Relaxed surfaces of PdTe2Cs2 (Immm)

Miller indices refer to the conventional cell with roughly a = 11.3 Å, b = 8.3 Å, c = 4.0 Å. A slab's termination, or an adsorbate's site, needn't be the most stable one. Unless it was free, the lattice is the bulk crystal's, which may come from another functional.

A (110) slab (4 Cs, 2 Pd and 4 Te atoms), relaxed in r2SCAN+rVV10:
10
Lattice="4.0671 0 0 2.0336 6.962 0 0 0 27.0994" pbc="T T F"
Cs 2.034 2.204 8.301
Te 2.034 5.981 8.792
Pd 4.067 4.987 10.212
Te 2.034 3.941 11.592
Cs 4.067 0.719 12.264
Cs 4.067 4.243 14.836
Te 2.034 1.02 15.507
Pd 2.034 6.936 16.888
Te 4.067 5.943 18.308
Cs 2.034 2.758 18.799

A (100) slab (6 Cs, 3 Pd and 6 Te atoms), relaxed in r2SCAN+rVV10:
15
Lattice="4.0671 0 0 0 8.3119 0 0 0 31.9358" pbc="T T F"
Cs 0 4.156 8.437
Pd 0 0 10.346
Te 2.034 1.716 10.356
Te 2.034 6.596 10.356
Cs 0 4.156 12.601
Cs 2.034 0 13.757
Te 0 2.429 15.968
Pd 2.034 4.156 15.968
Te 0 5.883 15.968
Cs 2.034 0 18.179
Cs 0 4.156 19.335
Pd 0 0 21.59
Te 2.034 1.716 21.58
Te 2.034 6.596 21.58
Cs 0 4.156 23.499

A (130) slab (12 Cs, 6 Pd and 12 Te atoms), relaxed in r2SCAN+rVV10 with the first 16 atoms held:
30
Lattice="4.0671 0 0 2.0336 17.2641 0 0 0 33.1744" pbc="T T F"
Pd 4.067 10.842 12.553
Cs 2.034 14.136 13.37
Te 4.067 4.836 13.568
Te 2.034 10.427 14.228
Cs 4.067 1.127 14.426
Pd 2.034 4.421 15.243
Cs 4.067 7.714 16.059
Te 4.067 15.678 16.258
Te 4.067 4.005 16.917
Cs 4.067 11.97 17.115
Pd 2.034 15.263 17.932
Cs 2.034 1.292 18.749
Te 2.034 9.257 18.947
Te 4.067 14.848 19.606
Cs 2.034 5.548 19.804
Pd 4.067 8.841 20.621
Te 2.034 0.301 8.332
Cs 4.067 13.984 9.147
Pd 2.034 17.166 10.033
Cs 2.034 3.013 10.719
Te 2.034 11.216 10.859
Te 4.067 16.762 11.707
Cs 2.034 7.656 11.858
Cs 2.034 12.028 21.316
Te 4.067 2.921 21.468
Te 2.034 8.468 22.315
Cs 2.034 16.671 22.455
Pd 2.034 2.518 23.142
Cs 4.067 5.7 24.028
Te 4.067 2.118 24.843

A (010) slab (8 Cs, 4 Pd and 8 Te atoms), relaxed in r2SCAN+rVV10:
20
Lattice="4.0671 0 0 0 11.1709 0 0 0 32.2979" pbc="T T F"
Te 2.034 0 8.355
Cs 2.034 3.201 9.984
Cs 2.034 7.97 9.984
Pd 0 0 10.109
Te 2.034 0 11.838
Te 0 5.585 12.214
Pd 2.034 5.585 13.934
Cs 0 2.167 14.136
Cs 0 9.004 14.136
Te 0 5.585 15.668
Te 2.034 0 16.629
Cs 2.034 3.419 18.161
Cs 2.034 7.752 18.161
Pd 0 0 18.364
Te 2.034 0 20.084
Te 0 5.585 20.46
Pd 2.034 5.585 22.189
Cs 0 2.385 22.314
Cs 0 8.786 22.314
Te 0 5.585 23.942
